Relaxed point defects in MgB7 (Imma)

Each is one defect in a periodic cell, named by the atoms that it adds and removes. Nearby atoms may have rearranged, and its site needn't be the most stable one. Unless it was free, the lattice is the bulk crystal's, which may come from another functional.

Pt in place of one B atom (B111Mg16Pt, charge +1), loosely relaxed in r2SCAN:
128
Lattice="-5.9572 0 -8.1004 -5.9572 0 8.1004 0 10.4365 0" pbc="T T T"
B -5.956 6.944 -7.909
B -5.954 8.677 -7.92
B -6.89 5.888 -6.778
B -5.024 5.887 -6.776
B -6.892 9.723 -6.787
B -5.003 9.712 -6.796
B -5.938 0.761 -6.661
B -5.959 4.366 -6.679
Mg -5.96 7.749 -5.173
B -5.967 3.849 -4.94
B -4.233 0.624 -4.485
B -7.659 0.677 -4.454
Pt -5.919 1.674 -4.504
B -4.44 4.437 -4.397
B -7.474 4.455 -4.397
B -8.979 1.73 -3.866
B -2.941 1.717 -3.885
B -2.978 3.47 -3.855
B -8.94 3.482 -3.849
B -7.479 6.065 -3.679
B -4.438 6.055 -3.679
B -4.409 9.539 -3.73
B -7.492 9.561 -3.722
B -5.953 8.927 -3.156
B -5.956 6.719 -3.104
B -3.885 0.628 -2.758
B -8.033 0.639 -2.74
B -2.034 0.65 -2.747
B -9.882 0.651 -2.743
B -9.87 4.548 -2.724
B -2.046 4.537 -2.723
B -8.024 4.581 -2.713
B -3.897 4.568 -2.714
Mg -6.009 3.12 -2.573
B -8.943 6.087 -2.611
B -2.971 6.077 -2.611
B -2.95 9.543 -2.65
B -8.955 9.551 -2.645
Mg -7.448 7.836 -2.024
Mg -4.461 7.832 -2.02
B -5.952 9.583 -1.47
B -6.889 0.662 -1.363
B -5.022 0.662 -1.37
B -5.955 6.123 -1.403
B -6.916 4.641 -1.262
B -5.001 4.631 -1.267
Mg -9.022 2.597 -1.107
Mg -2.947 2.606 -1.107
B -8.939 8.948 -0.953
B -2.967 8.953 -0.954
B -8.94 6.711 -0.931
B -2.971 6.703 -0.931
B -10.445 6.035 -0.363
B -1.466 6.032 -0.364
B -10.442 9.599 -0.382
B -7.426 9.623 -0.39
B -4.477 9.626 -0.393
B -1.465 9.605 -0.375
B -7.43 6.072 -0.334
B -4.481 6.067 -0.336
B -5.955 1.749 -0.246
B -5.957 3.523 -0.182
B -5.953 6.984 0.217
B -5.949 8.715 0.174
B -7.418 0.811 0.321
B -4.483 0.817 0.318
B -10.433 0.78 0.36
B -1.465 0.788 0.37
B -10.443 4.418 0.359
B -7.426 4.437 0.388
B -4.486 4.434 0.387
B -1.471 4.415 0.361
B -8.92 1.445 0.91
B -2.98 1.457 0.916
B -8.924 3.774 0.932
B -2.984 3.769 0.936
Mg -8.911 7.806 1.09
Mg -3.003 7.815 1.09
B -6.88 5.908 1.347
B -5.031 5.908 1.346
B -6.857 9.771 1.284
B -5.037 9.776 1.283
B -5.951 0.874 1.383
B -5.956 4.375 1.444
Mg -10.439 2.642 1.898
Mg -1.476 2.638 1.936
Mg -7.447 2.612 2.003
Mg -4.462 2.615 2.01
B -8.87 0.818 2.563
B -3.028 0.838 2.578
B -8.94 4.353 2.633
B -2.974 4.361 2.635
B -9.851 5.893 2.737
B -8.001 5.877 2.742
B -3.912 5.885 2.741
B -2.065 5.903 2.736
B -9.782 9.672 2.672
B -7.941 9.724 2.698
B -3.949 9.74 2.7
B -2.106 9.703 2.687
Mg -5.957 7.839 2.964
B -5.954 1.486 3.078
B -5.957 3.728 3.111
B -7.43 0.798 3.662
B -4.478 0.805 3.669
B -7.463 4.39 3.694
B -4.452 4.399 3.695
B -8.873 8.652 3.835
B -3.026 8.67 3.837
B -8.902 6.937 3.86
B -3.009 6.951 3.859
B -7.455 6.014 4.422
B -4.459 6.024 4.42
B -7.44 9.601 4.389
B -4.467 9.608 4.39
B -5.958 6.681 4.99
B -5.954 8.959 4.986
Mg -5.97 2.604 5.116
Mg -7.435 7.812 6.071
Mg -4.474 7.815 6.067
B -5.956 6.066 6.672
B -5.955 9.561 6.664
B -6.877 0.656 6.782
B -5.033 0.653 6.779
B -6.882 4.541 6.781
B -5.03 4.544 6.78
B -5.951 1.718 7.923
B -5.954 3.477 7.912

Pt in place of one B atom (B111Mg16Pt, charge +3), loosely relaxed in r2SCAN:
128
Lattice="-5.9572 0 -8.1004 -5.9572 0 8.1004 0 10.4365 0" pbc="T T T"
B -5.957 6.95 -7.883
B -5.957 8.689 -7.887
B -6.892 5.879 -6.764
B -5.022 5.88 -6.764
B -6.903 9.746 -6.767
B -5.01 9.745 -6.768
B -5.957 0.791 -6.74
B -5.957 4.364 -6.688
Mg -5.96 7.725 -5.166
B -5.956 3.803 -4.966
Pt -5.956 1.575 -4.531
B -7.748 0.669 -4.429
B -4.164 0.668 -4.429
B -7.506 4.389 -4.388
B -4.407 4.39 -4.389
B -9.008 1.739 -3.857
B -2.906 1.738 -3.858
B -8.957 3.473 -3.839
B -2.958 3.472 -3.84
B -7.464 6.027 -3.675
B -4.45 6.027 -3.674
B -7.501 9.572 -3.71
B -4.412 9.572 -3.711
B -5.956 8.966 -3.153
B -5.957 6.684 -3.099
B -9.893 0.658 -2.728
B -8.043 0.651 -2.723
B -3.869 0.65 -2.723
B -2.019 0.658 -2.728
B -9.872 4.548 -2.715
B -2.043 4.548 -2.714
B -8.019 4.556 -2.701
B -3.897 4.554 -2.702
B -8.94 6.074 -2.603
B -2.974 6.073 -2.602
B -8.967 9.551 -2.632
B -2.946 9.55 -2.632
Mg -5.983 3.012 -2.506
Mg -7.446 7.832 -2.024
Mg -4.467 7.832 -2.024
Mg -1.479 7.812 -2.01
B -5.956 9.585 -1.461
B -6.888 0.669 -1.353
B -5.026 0.67 -1.353
B -5.957 6.119 -1.395
B -6.907 4.627 -1.263
B -5.009 4.623 -1.265
Mg -9.05 2.643 -1.097
Mg -2.926 2.646 -1.095
B -8.937 6.699 -0.927
B -2.977 6.698 -0.927
B -8.941 8.962 -0.941
B -2.972 8.963 -0.941
B -10.445 6.04 -0.352
B -1.469 6.039 -0.352
B -10.444 9.612 -0.36
B -7.43 9.626 -0.385
B -4.483 9.627 -0.385
B -1.47 9.613 -0.36
B -7.427 6.069 -0.334
B -4.487 6.068 -0.335
B -5.958 1.754 -0.23
B -5.957 3.525 -0.168
B -5.957 6.986 0.219
B -5.956 8.716 0.177
B -7.421 0.817 0.329
B -4.492 0.818 0.329
B -10.424 0.806 0.37
B -1.49 0.807 0.369
B -10.437 4.421 0.364
B -7.423 4.44 0.392
B -4.492 4.439 0.392
B -1.477 4.419 0.364
B -8.912 1.463 0.914
B -3.001 1.464 0.914
B -8.916 3.782 0.936
B -2.998 3.781 0.936
Mg -8.849 7.799 1.091
Mg -3.069 7.799 1.091
B -6.866 9.775 1.288
B -5.046 9.776 1.288
B -5.957 0.874 1.394
B -6.884 5.91 1.35
B -5.03 5.91 1.35
B -5.957 4.382 1.451
Mg -10.392 2.654 1.918
Mg -1.52 2.653 1.917
Mg -7.428 2.625 1.996
Mg -4.483 2.625 2.002
B -8.855 0.84 2.569
B -3.058 0.84 2.57
B -8.926 4.353 2.635
B -2.988 4.352 2.635
B -9.86 5.874 2.742
B -8.004 5.881 2.749
B -3.909 5.881 2.749
B -2.053 5.874 2.741
B -9.799 9.714 2.69
B -7.951 9.734 2.705
B -3.962 9.735 2.706
B -2.114 9.714 2.69
Mg -5.958 7.82 2.974
B -5.957 1.484 3.083
B -5.957 3.743 3.122
B -7.42 0.799 3.669
B -4.493 0.8 3.671
B -7.458 4.4 3.699
B -4.456 4.4 3.7
B -8.896 8.663 3.841
B -3.017 8.663 3.841
B -8.924 6.935 3.862
B -2.989 6.936 3.861
B -7.461 6.022 4.43
B -4.452 6.022 4.43
B -7.449 9.605 4.4
B -4.464 9.606 4.401
B -5.956 6.681 5.004
B -5.957 8.967 5.005
Mg -5.988 2.623 5.121
Mg -4.477 7.812 6.089
B -5.957 6.078 6.689
B -5.957 9.571 6.694
B -6.876 0.665 6.787
B -5.038 0.665 6.786
B -6.884 4.553 6.787
B -5.03 4.554 6.787
B -5.957 1.747 7.911
B -5.957 3.487 7.907

Pt in place of one B atom (B111Mg16Pt, charge -1), loosely relaxed in r2SCAN:
128
Lattice="-5.9572 0 -8.1004 -5.9572 0 8.1004 0 10.4365 0" pbc="T T T"
B -5.962 6.946 -7.896
B -5.962 8.69 -7.889
B -6.891 5.877 -6.782
B -5.032 5.879 -6.781
B -6.89 9.769 -6.777
B -5.033 9.764 -6.768
B -5.96 0.854 -6.671
B -5.962 4.352 -6.688
Mg -4.466 2.6 -6.062
Mg -5.954 7.876 -5.128
B -5.94 1.477 -4.96
B -5.957 3.762 -5.021
B -7.468 0.817 -4.385
B -4.372 0.833 -4.424
B -7.47 4.406 -4.416
B -4.438 4.402 -4.418
B -2.939 3.476 -3.876
B -8.951 1.724 -3.843
B -8.942 3.472 -3.837
B -7.468 6.034 -3.688
B -4.441 6.032 -3.687
B -7.476 9.64 -3.67
B -4.387 9.665 -3.654
B -5.952 6.672 -3.104
B -5.95 9.032 -3.07
Mg -5.961 2.947 -2.967
B -3.559 0.695 -2.856
B -8.102 0.648 -2.698
B -9.864 4.546 -2.722
B -2.05 4.545 -2.731
B -8.011 4.556 -2.716
B -3.91 4.558 -2.725
B -2.882 9.55 -2.659
B -8.936 6.075 -2.615
B -2.979 6.074 -2.621
B -8.966 9.549 -2.629
Mg -7.457 7.831 -2.047
Mg -4.46 7.844 -2.034
Pt -5.092 0.971 -1.702
B -5.959 6.103 -1.399
B -7.126 0.679 -1.251
B -6.891 4.584 -1.288
B -5.041 4.584 -1.295
B -6.019 9.51 -1.348
Mg -8.875 2.528 -1.077
Mg -3.157 2.629 -1.131
B -8.942 6.704 -0.928
B -2.977 6.687 -0.94
B -8.962 8.912 -0.928
B -2.96 8.948 -0.947
B -10.447 6.026 -0.361
B -1.473 6.022 -0.364
B -10.448 9.598 -0.352
B -1.466 9.614 -0.364
B -4.497 6.046 -0.35
B -7.435 6.052 -0.349
B -4.486 9.535 -0.324
B -7.475 9.589 -0.343
B -6.142 1.803 -0.114
B -6.019 3.522 -0.127
B -5.973 6.962 0.235
B -5.968 8.674 0.237
B -1.475 0.81 0.345
B -10.45 0.801 0.371
B -7.51 0.773 0.406
B -4.483 0.783 0.358
B -10.45 4.394 0.361
B -7.445 4.44 0.393
B -4.505 4.409 0.378
B -1.474 4.391 0.356
B -2.98 1.462 0.93
B -8.944 3.738 0.941
B -2.983 3.738 0.94
B -8.964 1.459 0.967
Mg -8.862 7.846 1.105
Mg -3.053 7.852 1.08
B -6.894 5.913 1.342
B -5.032 5.895 1.341
B -6.898 9.742 1.319
B -5.027 9.731 1.32
B -5.968 0.867 1.39
B -5.971 4.39 1.455
Mg -7.436 2.606 2.012
Mg -4.486 2.599 1.984
Mg -1.489 2.589 2.023
B -8.898 0.837 2.592
B -2.981 0.853 2.628
B -2.982 4.348 2.626
B -8.931 4.359 2.621
B -9.865 5.88 2.727
B -8.014 5.893 2.736
B -3.905 5.881 2.738
B -2.052 5.879 2.727
B -7.978 9.734 2.717
B -9.854 9.767 2.735
B -3.914 9.763 2.729
B -2.048 9.774 2.737
Mg -5.996 7.854 2.931
B -5.929 1.454 3.071
B -5.953 3.736 3.123
B -7.383 0.771 3.617
B -4.451 0.802 3.674
B -7.459 4.413 3.685
B -4.447 4.396 3.694
B -8.933 6.949 3.848
B -2.977 6.948 3.85
B -8.905 8.683 3.838
B -2.972 8.691 3.848
B -8.796 1.733 4.14
B -7.464 6.031 4.414
B -4.447 6.024 4.416
B -7.406 9.566 4.371
B -4.452 9.591 4.403
B -5.953 6.695 4.979
B -5.934 8.908 4.98
Mg -5.984 2.551 5.138
B -7.843 0.629 5.289
B -3.946 0.636 5.356
Mg -7.427 7.807 6.094
Mg -4.474 7.804 6.083
B -5.958 6.067 6.675
B -5.946 9.553 6.679
B -6.844 0.648 6.762
B -5.021 0.641 6.787
B -6.886 4.541 6.774
B -5.029 4.543 6.778
B -5.952 1.722 7.893
B -5.957 3.469 7.893

Pt in place of one B atom (B111Mg16Pt, charge -3), relaxed in r2SCAN:
128
Lattice="-5.9572 0 -8.1004 -5.9572 0 8.1004 0 10.4365 0" pbc="T T T"
B -5.976 6.951 -7.903
B -5.982 8.694 -7.913
B -6.902 5.885 -6.778
B -5.043 5.883 -6.782
B -6.908 9.767 -6.792
B -5.045 9.757 -6.812
B -5.981 0.848 -6.699
B -5.971 4.357 -6.691
Mg -4.469 2.584 -6.063
Mg -7.453 2.589 -6.048
Mg -5.934 7.872 -5.139
B -5.949 1.418 -5.008
B -5.962 3.778 -5.03
B -4.394 0.763 -4.509
B -7.465 0.801 -4.371
B -7.475 4.403 -4.403
B -4.444 4.399 -4.417
B -2.965 3.453 -3.885
B -8.941 1.72 -3.82
B -8.945 3.472 -3.822
B -4.411 9.598 -3.753
B -7.468 6.03 -3.675
B -4.454 6.03 -3.685
B -7.474 9.621 -3.674
Mg -5.855 2.814 -3.059
B -5.961 6.685 -3.107
B -5.951 8.995 -3.116
B -3.72 0.639 -2.935
B -9.898 0.635 -2.731
B -8.077 0.649 -2.677
B -9.873 4.549 -2.714
B -2.074 4.533 -2.731
B -8.015 4.552 -2.705
B -3.929 4.557 -2.718
B -2.939 9.541 -2.702
B -8.939 6.078 -2.608
B -2.998 6.075 -2.624
B -8.955 9.554 -2.621
Mg -7.439 7.847 -2.015
Mg -1.505 7.818 -2.03
Mg -4.497 7.871 -1.998
Pt -4.976 1.102 -1.523
B -5.967 6.098 -1.399
B -5.999 9.581 -1.412
B -7.039 0.666 -1.268
B -6.889 4.576 -1.275
B -5.046 4.576 -1.291
Mg -8.594 2.52 -1.058
Mg -3.048 2.651 -1.073
B -2.98 8.984 -0.974
B -8.952 6.712 -0.927
B -2.993 6.687 -0.942
B -8.967 8.933 -0.931
B -10.46 6.033 -0.363
B -1.488 6.033 -0.362
B -10.47 9.607 -0.381
B -7.448 9.6 -0.357
B -1.487 9.618 -0.383
B -4.508 6.046 -0.346
B -7.442 6.056 -0.344
B -4.488 9.618 -0.34
B -6.029 3.517 -0.086
B -6.144 1.807 0.028
B -5.977 6.981 0.228
B -5.954 8.7 0.186
B -10.472 0.806 0.346
B -1.498 0.811 0.346
B -7.503 0.78 0.392
B -10.46 4.399 0.358
B -4.514 4.419 0.391
B -1.487 4.4 0.366
B -7.452 4.461 0.411
B -4.491 0.79 0.498
B -8.982 1.445 0.932
B -8.958 3.745 0.94
B -2.981 1.45 1.011
B -2.994 3.752 0.971
Mg -3.174 7.923 1.046
Mg -8.78 7.882 1.1
B -5.037 5.908 1.349
B -6.881 9.73 1.316
B -5.017 9.742 1.34
B -6.9 5.941 1.352
B -5.958 0.832 1.478
B -5.983 4.408 1.472
Mg -7.433 2.585 1.982
Mg -4.509 2.59 1.991
B -8.908 0.81 2.551
B -8.939 4.35 2.622
B -2.987 4.354 2.64
B -2.967 0.866 2.674
B -9.877 5.874 2.727
B -8.025 5.884 2.739
B -3.908 5.886 2.748
B -2.057 5.882 2.738
B -9.84 9.719 2.657
B -7.988 9.704 2.682
B -3.909 9.76 2.748
B -2.063 9.77 2.739
Mg -5.995 7.909 2.92
B -5.949 1.457 3.129
B -5.967 3.733 3.137
B -7.422 0.761 3.618
B -4.453 0.805 3.704
B -7.476 4.398 3.688
B -4.455 4.396 3.703
B -8.941 6.934 3.837
B -8.921 8.657 3.795
B -2.981 6.949 3.861
B -2.976 8.691 3.864
B -8.851 1.69 4.112
B -7.479 6.019 4.417
B -4.453 6.027 4.422
B -7.437 9.568 4.351
B -4.451 9.594 4.412
B -5.966 6.697 4.976
B -5.954 8.916 4.975
Mg -5.952 2.526 5.163
B -7.945 0.608 5.266
Mg -4.482 7.814 6.078
B -6.899 0.65 6.742
B -5.975 6.073 6.674
B -5.976 9.563 6.658
B -5.049 0.648 6.768
B -6.904 4.547 6.778
B -5.042 4.549 6.776
B -5.977 1.724 7.876
B -5.971 3.475 7.89

Pt in place of one B atom (B111Mg16Pt, charge -2, atomic moments summing to 0.7 μB), loosely relaxed in r2SCAN:
128
Lattice="-5.9572 0 -8.1004 -5.9572 0 8.1004 0 10.4365 0" pbc="T T T"
B -5.964 6.948 -7.899
B -5.968 8.692 -7.901
B -6.892 5.88 -6.78
B -5.033 5.879 -6.781
B -6.895 9.768 -6.785
B -5.035 9.761 -6.79
B -5.966 0.851 -6.684
B -5.962 4.353 -6.689
Mg -7.445 2.587 -6.065
Mg -4.462 2.589 -6.056
Mg -5.94 7.877 -5.129
B -5.94 1.446 -4.98
B -5.955 3.767 -5.025
B -4.379 0.795 -4.461
B -7.462 0.809 -4.378
B -7.47 4.403 -4.411
B -4.437 4.397 -4.415
B -2.947 3.462 -3.878
B -8.943 1.721 -3.832
B -8.941 3.47 -3.831
B -7.463 6.029 -3.682
B -4.443 6.028 -3.685
B -7.471 9.63 -3.673
B -4.392 9.625 -3.706
B -5.953 6.674 -3.107
B -5.946 9.017 -3.094
Mg -5.939 2.905 -2.995
B -3.633 0.658 -2.89
B -9.897 0.634 -2.74
B -8.087 0.647 -2.687
B -9.864 4.545 -2.718
B -2.058 4.537 -2.73
B -8.009 4.552 -2.711
B -3.915 4.555 -2.719
B -2.907 9.539 -2.682
B -8.932 6.075 -2.612
B -2.985 6.073 -2.621
B -8.956 9.55 -2.626
Mg -7.442 7.839 -2.034
Mg -1.484 7.811 -2.017
Mg -4.476 7.858 -2.021
Pt -5.061 1.064 -1.636
B -5.96 6.103 -1.398
B -6.006 9.547 -1.384
B -7.086 0.679 -1.255
B -6.887 4.581 -1.279
B -5.041 4.584 -1.29
Mg -8.784 2.509 -1.074
Mg -3.13 2.626 -1.109
B -2.969 8.967 -0.962
B -8.943 6.708 -0.929
B -2.982 6.69 -0.94
B -8.958 8.923 -0.929
B -10.449 6.028 -0.362
B -1.477 6.027 -0.363
B -10.454 9.601 -0.366
B -7.456 9.598 -0.353
B -1.473 9.615 -0.375
B -4.5 6.05 -0.346
B -7.435 6.056 -0.345
B -4.488 9.59 -0.346
B -6.02 3.524 -0.099
B -6.128 1.81 -0.031
B -5.971 6.975 0.233
B -5.956 8.692 0.21
B -1.483 0.81 0.344
B -10.456 0.803 0.36
B -7.5 0.78 0.404
B -4.487 0.801 0.421
B -10.451 4.394 0.361
B -4.506 4.417 0.386
B -1.477 4.395 0.361
B -7.446 4.451 0.403
B -8.947 3.739 0.942
B -8.968 1.452 0.954
B -2.976 1.46 0.97
B -2.985 3.744 0.952
Mg -8.82 7.865 1.103
Mg -3.109 7.893 1.064
B -6.894 5.929 1.348
B -5.032 5.905 1.347
B -6.884 9.74 1.316
B -5.012 9.744 1.321
B -5.961 0.853 1.436
B -5.974 4.403 1.467
Mg -7.429 2.596 1.996
Mg -4.493 2.596 1.989
B -8.899 0.823 2.575
B -2.97 0.859 2.65
B -2.981 4.349 2.632
B -8.931 4.352 2.623
B -9.867 5.875 2.728
B -8.015 5.886 2.739
B -3.902 5.883 2.743
B -2.05 5.879 2.732
B -9.842 9.742 2.696
B -7.977 9.718 2.699
B -3.906 9.762 2.735
B -2.05 9.771 2.738
Mg -5.993 7.884 2.922
B -5.936 1.453 3.101
B -5.956 3.734 3.13
B -7.4 0.764 3.618
B -4.449 0.803 3.688
B -7.463 4.404 3.688
B -4.447 4.395 3.699
B -8.932 6.939 3.843
B -8.908 8.667 3.811
B -2.974 6.947 3.855
B -2.97 8.69 3.854
B -8.821 1.708 4.131
B -7.467 6.024 4.416
B -4.445 6.024 4.42
B -7.418 9.565 4.361
B -4.447 9.591 4.405
B -5.955 6.696 4.977
B -5.939 8.91 4.976
Mg -5.991 2.536 5.147
B -7.891 0.616 5.28
Mg -4.472 7.809 6.08
B -5.962 6.069 6.675
B -5.956 9.556 6.668
B -6.866 0.647 6.752
B -5.03 0.643 6.778
B -6.891 4.543 6.776
B -5.031 4.544 6.777
B -5.961 1.722 7.884
B -5.961 3.471 7.892

Pt in place of one B atom (B111Mg16Pt, atomic moments summing to 0.7 μB), loosely relaxed in r2SCAN:
128
Lattice="-5.9572 0 -8.1004 -5.9572 0 8.1004 0 10.4365 0" pbc="T T T"
B -5.96 6.946 -7.898
B -5.961 8.69 -7.888
B -6.889 5.878 -6.783
B -5.031 5.88 -6.782
B -6.889 9.77 -6.771
B -5.033 9.765 -6.765
B -5.957 0.855 -6.663
B -5.962 4.354 -6.688
Mg -7.444 2.595 -6.075
Mg -4.468 2.605 -6.057
Mg -5.926 7.864 -5.126
B -5.957 3.764 -5.022
B -5.945 1.484 -4.947
B -7.471 0.821 -4.383
B -4.377 0.831 -4.409
B -7.474 4.411 -4.422
B -4.442 4.401 -4.416
B -2.945 3.476 -3.869
B -8.957 1.728 -3.843
B -8.946 3.475 -3.842
B -7.472 6.035 -3.692
B -4.442 6.031 -3.688
B -7.479 9.644 -3.671
B -4.386 9.656 -3.658
B -5.954 6.664 -3.106
B -5.953 9.036 -3.07
Mg -6.065 2.954 -2.981
B -3.553 0.661 -2.859
B -8.107 0.656 -2.698
B -9.867 4.546 -2.726
B -2.05 4.546 -2.73
B -8.018 4.559 -2.722
B -3.912 4.551 -2.727
B -2.878 9.535 -2.66
B -8.941 6.075 -2.619
B -2.98 6.073 -2.621
B -8.967 9.552 -2.626
Mg -7.467 7.822 -2.063
Mg -4.467 7.836 -2.027
Pt -5.081 0.953 -1.7
B -5.962 6.097 -1.407
B -6.041 9.528 -1.373
B -7.129 0.68 -1.251
B -6.899 4.583 -1.295
B -5.043 4.571 -1.303
Mg -8.937 2.539 -1.073
Mg -3.05 2.631 -1.12
B -8.943 6.705 -0.935
B -2.98 6.681 -0.938
B -8.958 8.911 -0.928
B -2.962 8.951 -0.942
B -10.446 6.025 -0.364
B -4.497 6.041 -0.355
B -1.47 6.022 -0.365
B -7.436 6.054 -0.353
B -1.465 9.617 -0.359
B -10.446 9.599 -0.347
B -7.482 9.603 -0.339
B -4.465 9.557 -0.318
B -6.139 1.794 -0.115
B -6.016 3.516 -0.145
B -5.966 6.963 0.218
B -5.959 8.691 0.214
B -1.474 0.811 0.349
B -10.449 0.802 0.374
B -7.512 0.777 0.412
B -4.47 0.8 0.377
B -10.45 4.395 0.361
B -7.45 4.437 0.385
B -4.507 4.405 0.372
B -1.474 4.393 0.356
B -2.977 1.472 0.939
B -8.945 3.738 0.942
B -2.984 3.743 0.938
B -8.965 1.466 0.973
Mg -8.879 7.816 1.104
Mg -2.96 7.813 1.098
B -6.894 5.91 1.335
B -5.034 5.894 1.333
B -6.893 9.748 1.316
B -5.035 9.754 1.322
B -5.97 0.872 1.396
B -5.971 4.385 1.448
Mg -7.441 2.612 2.02
Mg -4.482 2.609 1.999
B -8.903 0.842 2.597
B -2.981 0.856 2.632
B -2.984 4.349 2.623
B -8.933 4.357 2.622
B -9.865 5.879 2.726
B -8.013 5.888 2.735
B -3.907 5.88 2.732
B -2.054 5.88 2.724
B -7.98 9.729 2.717
B -9.853 9.765 2.734
B -3.911 9.765 2.728
B -2.049 9.775 2.739
Mg -5.965 7.837 2.936
B -5.932 1.457 3.074
B -5.957 3.74 3.118
B -7.381 0.774 3.625
B -4.454 0.803 3.675
B -7.461 4.412 3.686
B -4.451 4.399 3.69
B -8.932 6.945 3.848
B -2.979 6.95 3.847
B -8.908 8.676 3.839
B -2.973 8.693 3.847
B -8.803 1.733 4.156
B -7.464 6.03 4.414
B -4.45 6.025 4.413
B -7.403 9.562 4.367
B -4.454 9.592 4.403
B -5.953 6.693 4.979
B -5.935 8.909 4.98
Mg -5.96 2.567 5.133
B -7.839 0.621 5.295
B -3.95 0.639 5.357
Mg -7.426 7.803 6.094
Mg -4.476 7.804 6.083
B -5.957 6.067 6.673
B -5.947 9.551 6.68
B -6.843 0.647 6.768
B -5.022 0.642 6.79
B -6.886 4.541 6.774
B -5.03 4.543 6.777
B -5.952 1.724 7.899
B -5.958 3.47 7.894

Pt in place of one B atom (B111Mg16Pt, charge +2, atomic moments summing to 0.7 μB), loosely relaxed in r2SCAN:
128
Lattice="-5.9572 0 -8.1004 -5.9572 0 8.1004 0 10.4365 0" pbc="T T T"
B -5.955 6.947 -7.9
B -5.955 8.683 -7.907
B -6.889 5.88 -6.777
B -5.021 5.88 -6.777
B -6.897 9.739 -6.786
B -5.011 9.737 -6.787
B -5.953 0.786 -6.713
B -5.955 4.362 -6.698
Mg -5.959 7.746 -5.176
B -5.955 3.832 -4.969
Pt -5.95 1.653 -4.5
B -7.71 0.675 -4.443
B -4.196 0.669 -4.447
B -7.492 4.411 -4.395
B -4.418 4.41 -4.396
B -8.994 1.731 -3.864
B -2.916 1.73 -3.867
B -8.947 3.473 -3.848
B -2.964 3.472 -3.849
B -7.467 6.039 -3.681
B -4.443 6.039 -3.681
B -7.495 9.57 -3.719
B -4.413 9.568 -3.72
B -5.954 8.95 -3.156
B -5.955 6.701 -3.108
B -9.89 0.648 -2.74
B -8.042 0.641 -2.731
B -3.868 0.64 -2.733
B -2.02 0.648 -2.741
B -9.867 4.545 -2.724
B -2.043 4.544 -2.723
B -8.016 4.563 -2.71
B -3.895 4.562 -2.711
B -8.939 6.077 -2.61
B -2.971 6.076 -2.61
B -8.962 9.547 -2.641
B -2.946 9.547 -2.642
Mg -5.972 3.061 -2.517
Mg -7.446 7.834 -2.028
Mg -4.463 7.833 -2.027
B -5.954 9.584 -1.467
B -6.889 0.663 -1.359
B -5.02 0.663 -1.36
B -5.955 6.122 -1.402
B -6.909 4.633 -1.264
B -5.002 4.63 -1.266
Mg -9.01 2.612 -1.103
Mg -2.935 2.615 -1.103
B -8.936 6.705 -0.934
B -2.973 6.703 -0.933
B -8.939 8.951 -0.949
B -2.97 8.953 -0.95
B -10.443 6.036 -0.364
B -1.466 6.035 -0.364
B -10.442 9.605 -0.376
B -7.428 9.624 -0.39
B -4.48 9.624 -0.39
B -1.467 9.606 -0.375
B -7.428 6.07 -0.337
B -4.482 6.069 -0.338
B -5.955 1.749 -0.24
B -5.955 3.523 -0.175
B -5.954 6.984 0.216
B -5.954 8.714 0.174
B -7.419 0.813 0.324
B -4.489 0.813 0.323
B -10.43 0.792 0.355
B -1.478 0.794 0.356
B -10.436 4.418 0.353
B -7.423 4.438 0.388
B -4.487 4.437 0.388
B -1.473 4.416 0.353
B -8.916 1.451 0.909
B -2.991 1.453 0.91
B -8.92 3.776 0.931
B -2.989 3.775 0.931
Mg -8.883 7.808 1.087
Mg -3.034 7.81 1.087
B -6.881 5.909 1.346
B -5.028 5.909 1.346
B -6.864 9.772 1.284
B -5.042 9.773 1.284
B -5.954 0.872 1.387
B -5.955 4.378 1.445
Mg -10.42 2.639 1.892
Mg -1.49 2.638 1.896
Mg -7.437 2.616 1.998
Mg -4.471 2.616 2.001
B -8.864 0.835 2.565
B -3.044 0.837 2.568
B -8.931 4.35 2.629
B -2.979 4.351 2.629
B -9.856 5.88 2.734
B -8.002 5.879 2.742
B -3.907 5.879 2.742
B -2.054 5.88 2.734
B -9.8 9.708 2.681
B -7.951 9.733 2.699
B -3.955 9.735 2.699
B -2.107 9.711 2.683
Mg -5.958 7.831 2.96
B -5.954 1.483 3.078
B -5.955 3.734 3.114
B -7.423 0.798 3.664
B -4.485 0.799 3.665
B -7.459 4.396 3.693
B -4.451 4.397 3.693
B -8.891 8.663 3.831
B -3.016 8.665 3.831
B -8.917 6.938 3.854
B -2.992 6.939 3.854
B -7.458 6.02 4.421
B -4.451 6.021 4.42
B -7.445 9.6 4.389
B -4.464 9.601 4.389
B -5.955 6.683 4.989
B -5.955 8.953 4.989
Mg -5.97 2.608 5.121
Mg -7.435 7.812 6.077
Mg -4.474 7.813 6.075
B -5.955 6.073 6.675
B -5.955 9.562 6.671
B -6.874 0.655 6.774
B -5.036 0.655 6.774
B -6.881 4.548 6.777
B -5.029 4.549 6.776
B -5.954 1.728 7.904
B -5.955 3.48 7.9
